Relaxed structures: P2/c ZnWO4(010) on I41/a CaWO4(101)

3 cells of ZnWO4(010) on 2 of CaWO4(101), with [10-1] along [11-1]; the film is strained by −0.8% and −4.8% in the plane and +3.7% along its normal. The learned potential PET-MAD placed the film on the substrate, for up to three pairs of terminations. DFT then relaxed up to 6 Å on each side of the interface, with the rest of the substrate held and the rest of the film rigid, and the same atoms of each slab alone.

The interface (16 Ca, 160 O, 40 W and 24 Zn atoms), relaxed in r2SCAN+rVV10:
240
Lattice="-2.6108 6.2051 0 -7.8325 -6.2051 0 0 0 56" pbc="T T F"
O -6.303 -0.638 7.049
O -1.081 -0.638 7.049
O -4.568 -2.88 7.478
Ca -7.77 1.134 7.469
Ca -2.549 1.134 7.469
O -1.957 3.325 7.478
O -7.097 -3.765 7.968
O -4.486 2.44 7.968
W -5.26 -1.44 8.237
W -2.649 4.766 8.237
O -9.094 -0.343 8.576
O -3.872 -0.343 8.576
O -6.453 0.955 9.3
O -1.232 0.955 9.3
W -7.809 -3.996 9.566
W -5.198 2.209 9.566
O -6.115 -1.834 9.786
O -3.504 4.371 9.786
O -8.674 -2.603 10.288
O -3.452 -2.603 10.288
O -6.514 -4.568 10.663
Ca -7.835 -0.41 10.729
Ca -2.614 -0.41 10.729
O -3.903 1.637 10.663
Ca -5.223 -2.925 11.889
Ca -2.612 3.281 11.889
O -6.477 1.261 11.965
O -1.256 1.261 11.965
O -9.625 -0.705 12.369
O -4.404 -0.705 12.369
O -7.014 -1.484 12.73
O -4.404 4.721 12.73
W -7.832 -5.493 13.1
W -5.222 0.712 13.1
O -6.573 -4.261 13.431
O -3.962 1.944 13.431
O -9.092 -3.072 13.954
O -6.481 3.133 13.954
W -7.832 -1.841 14.285
W -2.611 -1.841 14.285
O -6.04 0.355 14.655
O -0.818 0.355 14.655
O -8.651 -0.424 15.016
O -3.429 -0.424 15.016
O -6.573 -2.384 15.438
O -3.962 3.821 15.438
Ca -7.832 1.811 15.469
Ca -2.611 1.811 15.469
O -9.092 -2.753 16.684
O -3.87 -2.753 16.684
Ca -5.222 -0.742 16.653
Ca -2.611 5.463 16.653
O -7.014 -4.713 17.106
O -4.404 1.492 17.106
O -7.014 0.713 17.468
O -1.793 0.713 17.468
W -7.832 -3.296 17.837
W -5.222 2.909 17.837
O -6.573 -2.064 18.168
O -3.962 4.141 18.168
O -9.092 -0.875 18.691
O -3.87 -0.875 18.691
W -7.832 0.356 19.022
W -2.611 0.356 19.022
O -8.651 -3.653 19.392
O -6.04 2.552 19.392
O -6.04 -4.432 19.753
O -3.429 1.773 19.753
Ca -5.214 -2.205 20.22
O -6.574 -0.18 20.171
O -1.367 -0.195 20.174
Ca -2.616 4.001 20.224
Ca -7.863 -4.752 21.341
O -9.115 -0.563 21.449
Ca -5.221 1.472 21.4
O -3.934 -0.567 21.525
O -7.016 -2.514 21.764
O -4.423 3.688 21.815
O -1.781 2.838 22.23
O -4.354 -3.351 22.292
W -7.823 -1.119 22.56
W -2.637 -1.142 22.621
O -6.645 0.201 22.89
O -1.447 0.175 22.895
O -6.698 -4.758 23.406
O -3.924 1.407 23.628
W -5.342 -3.659 23.763
W -2.556 2.552 23.82
O -8.652 -1.422 24.093
O -3.398 -1.437 24.198
O -6.06 -2.147 24.299
O -3.343 4.021 24.362
Ca -0.042 -0.028 24.719
Ca -5.273 -0.05 24.772
O -1.392 1.97 25.094
O -7.117 1.771 25.156
O -9.238 0.536 26.738
O -7.2 -2.796 26.795
O -4.801 -1.433 26.779
O -1.163 -0.687 26.798
O -5.351 1.169 26.85
O -3.133 2.755 26.918
Zn -1.2 2.844 26.974
Zn -7.358 1.107 27.082
Zn -2.966 -1.136 27.292
W -6.032 -2.11 27.915
W -10.365 -0.114 27.98
W -4.269 1.982 28.007
O -5.09 -3.693 28.403
O -9.431 -1.677 28.387
O -6.977 -0.536 28.353
O -0.843 1.498 28.437
O -5.254 3.546 28.441
O -3.294 0.417 28.464
O -7.212 -2.655 29.596
O -4.798 -1.597 29.621
O -1.141 -0.626 29.631
O -9.148 0.462 29.587
O -5.509 1.465 29.655
O -3.062 2.517 29.676
W -8.184 -1.111 30.044
W -2.083 0.964 30.094
W -6.471 3.039 30.089
Zn -6.886 -4.207 30.867
Zn -5.137 -0.073 30.911
Zn -3.408 4.064 30.928
O -5.001 -3.913 31.241
O -9.321 -1.838 31.207
O -7.057 -0.366 31.207
O -0.937 1.703 31.248
O -5.326 3.765 31.245
O -3.218 0.218 31.252
O -7.156 -2.865 32.694
O -4.876 -1.418 32.697
O -1.064 -0.797 32.694
O -9.228 0.651 32.697
O -5.415 1.272 32.694
O -3.136 2.719 32.697
Zn -9.062 -3.176 33.027
Zn -2.97 -1.108 33.027
Zn -7.321 0.96 33.027
W -6.018 -2.141 33.865
W -10.37 -0.072 33.865
W -4.277 1.996 33.865
O -5.062 -3.715 34.314
O -9.414 -1.646 34.314
O -6.972 -0.568 34.314
O -3.322 0.422 34.314
O -0.88 1.501 34.314
O -5.231 3.569 34.314
O -7.238 -2.68 35.518
O -4.797 -1.603 35.518
O -1.146 -0.612 35.518
O -9.148 0.466 35.518
O -5.497 1.457 35.518
O -3.056 2.534 35.518
W -8.194 -1.108 35.966
W -2.103 0.96 35.966
W -6.454 3.029 35.966
Zn -6.887 -4.212 36.805
Zn -5.146 -0.075 36.805
Zn -3.406 4.062 36.805
O -4.981 -3.901 37.137
O -9.332 -1.833 37.137
O -7.054 -0.381 37.134
O -3.24 0.236 37.137
O -0.962 1.688 37.134
O -5.314 3.756 37.134
O -7.156 -2.865 38.592
O -4.876 -1.418 38.595
O -1.064 -0.797 38.592
O -9.228 0.651 38.595
O -5.415 1.272 38.592
O -3.136 2.719 38.595
Zn -9.062 -3.176 38.925
Zn -2.97 -1.108 38.925
Zn -7.321 0.96 38.925
W -6.018 -2.141 39.763
W -10.37 -0.072 39.763
W -4.277 1.996 39.763
O -5.062 -3.715 40.212
O -9.414 -1.646 40.212
O -6.972 -0.568 40.212
O -3.322 0.422 40.212
O -0.88 1.501 40.212
O -5.231 3.569 40.212
O -7.238 -2.68 41.416
O -4.797 -1.603 41.416
O -1.146 -0.612 41.416
O -9.148 0.466 41.416
O -5.497 1.457 41.416
O -3.056 2.534 41.416
W -8.194 -1.108 41.865
W -2.103 0.96 41.865
W -6.454 3.029 41.865
Zn -6.887 -4.212 42.703
Zn -5.146 -0.075 42.703
Zn -3.406 4.062 42.703
O -4.981 -3.901 43.035
O -9.332 -1.833 43.035
O -7.054 -0.381 43.032
O -3.24 0.236 43.035
O -0.962 1.688 43.032
O -5.314 3.756 43.032
O -7.157 -2.881 44.484
O -4.875 -1.406 44.485
O -1.065 -0.813 44.484
O -9.226 0.663 44.485
O -5.417 1.255 44.484
O -3.134 2.731 44.485
Zn -9.062 -3.175 44.846
Zn -2.97 -1.107 44.846
Zn -7.322 0.961 44.846
W -6.018 -2.14 45.635
W -10.37 -0.072 45.635
W -4.278 1.996 45.635
O -5.075 -3.705 46.118
O -9.427 -1.636 46.118
O -6.962 -0.581 46.114
O -3.335 0.432 46.118
O -0.87 1.487 46.114
O -5.222 3.555 46.114
O -7.278 -2.672 47.298
O -4.76 -1.615 47.295
O -1.186 -0.604 47.298
O -9.111 0.454 47.295
O -5.538 1.464 47.298
O -3.019 2.522 47.295
W -8.2 -1.114 47.83
W -2.108 0.955 47.83
W -6.46 3.023 47.83
Zn -6.893 -4.214 48.404
Zn -5.153 -0.078 48.404
Zn -3.412 4.059 48.404
O -5.085 -3.811 48.944
O -9.436 -1.742 48.944
O -6.963 -0.476 48.936
O -3.344 0.326 48.944
O -0.871 1.592 48.936
O -5.222 3.66 48.936

The strained slab of P2/c ZnWO4(010) alone (96 O, 24 W and 24 Zn atoms), relaxed in r2SCAN+rVV10:
144
Lattice="-2.6108 6.2051 0 -7.8325 -6.2051 0 0 0 35.84" pbc="T T F"
O -7.258 -2.776 6.841
O -4.785 -1.512 6.847
O -1.167 -0.708 6.841
O -9.136 0.556 6.847
O -5.518 1.361 6.841
O -3.044 2.624 6.847
Zn -9.067 -3.18 7.381
Zn -2.975 -1.112 7.381
Zn -7.326 0.956 7.381
W -6.023 -2.147 7.955
W -10.374 -0.079 7.955
W -4.282 1.99 7.955
O -5.103 -3.708 8.487
O -9.454 -1.639 8.487
O -6.936 -0.581 8.489
O -3.362 0.429 8.487
O -0.844 1.487 8.489
O -5.195 3.556 8.489
O -7.252 -2.673 9.667
O -4.787 -1.618 9.67
O -1.16 -0.605 9.667
O -9.139 0.45 9.67
O -5.511 1.464 9.667
O -3.047 2.519 9.67
W -8.195 -1.11 10.149
W -2.104 0.958 10.149
W -6.455 3.026 10.149
Zn -6.889 -4.213 10.939
Zn -5.148 -0.076 10.939
Zn -3.408 4.06 10.939
O -4.984 -3.918 11.3
O -9.336 -1.85 11.3
O -7.052 -0.374 11.298
O -3.244 0.219 11.3
O -0.96 1.694 11.298
O -5.312 3.762 11.298
O -7.159 -2.869 12.749
O -1.067 -0.8 12.749
O -5.418 1.268 12.749
O -4.879 -1.421 12.752
O -9.231 0.647 12.752
O -3.139 2.716 12.752
Zn -9.065 -3.18 13.082
Zn -2.973 -1.112 13.082
Zn -7.324 0.957 13.082
W -6.021 -2.144 13.92
W -10.372 -0.076 13.92
W -4.28 1.992 13.92
O -5.065 -3.718 14.369
O -9.417 -1.65 14.369
O -6.974 -0.571 14.37
O -3.325 0.418 14.369
O -0.883 1.497 14.37
O -5.234 3.565 14.37
O -7.241 -2.684 15.574
O -4.8 -1.606 15.573
O -1.149 -0.615 15.574
O -9.151 0.462 15.573
O -5.5 1.453 15.574
O -3.059 2.53 15.573
W -8.197 -1.112 16.022
W -2.105 0.957 16.022
W -6.457 3.025 16.022
Zn -6.89 -4.215 16.86
Zn -5.149 -0.079 16.86
Zn -3.409 4.058 16.86
O -4.984 -3.905 17.192
O -9.335 -1.836 17.192
O -7.057 -0.384 17.189
O -3.243 0.232 17.192
O -0.965 1.684 17.189
O -5.316 3.752 17.189
O -7.159 -2.869 18.647
O -1.067 -0.8 18.647
O -5.418 1.268 18.647
O -4.879 -1.421 18.65
O -9.231 0.647 18.65
O -3.139 2.716 18.65
Zn -9.065 -3.18 18.98
Zn -2.973 -1.112 18.98
Zn -7.324 0.957 18.98
W -6.021 -2.144 19.819
W -10.372 -0.076 19.819
W -4.28 1.992 19.819
O -5.065 -3.718 20.267
O -9.417 -1.65 20.267
O -6.974 -0.571 20.268
O -3.325 0.418 20.267
O -0.883 1.497 20.268
O -5.234 3.565 20.268
O -7.241 -2.684 21.472
O -4.8 -1.606 21.471
O -1.149 -0.615 21.472
O -9.151 0.462 21.471
O -5.5 1.453 21.472
O -3.059 2.53 21.471
W -8.197 -1.112 21.92
W -2.105 0.957 21.92
W -6.457 3.025 21.92
Zn -6.89 -4.215 22.758
Zn -5.149 -0.079 22.758
Zn -3.409 4.058 22.758
O -4.984 -3.905 23.091
O -9.335 -1.836 23.091
O -7.057 -0.384 23.088
O -3.243 0.232 23.091
O -0.965 1.684 23.088
O -5.316 3.752 23.088
O -7.16 -2.885 24.54
O -4.878 -1.409 24.541
O -1.068 -0.817 24.54
O -9.229 0.659 24.541
O -5.42 1.252 24.54
O -3.137 2.727 24.541
Zn -9.065 -3.179 24.901
Zn -2.973 -1.111 24.901
Zn -7.325 0.958 24.901
W -6.021 -2.144 25.691
W -10.373 -0.076 25.691
W -4.281 1.993 25.691
O -5.078 -3.708 26.174
O -9.43 -1.64 26.174
O -6.965 -0.585 26.169
O -3.338 0.429 26.174
O -0.873 1.484 26.169
O -5.225 3.552 26.169
O -7.281 -2.676 27.353
O -4.763 -1.618 27.351
O -1.189 -0.608 27.353
O -9.114 0.45 27.351
O -5.54 1.461 27.353
O -3.022 2.518 27.351
W -8.203 -1.117 27.886
W -2.111 0.951 27.886
W -6.463 3.019 27.886
Zn -6.896 -4.218 28.46
Zn -5.156 -0.081 28.46
Zn -3.415 4.055 28.46
O -5.088 -3.815 28.999
O -9.439 -1.746 28.999
O -6.965 -0.48 28.991
O -3.347 0.322 28.999
O -0.874 1.588 28.991
O -5.225 3.657 28.991
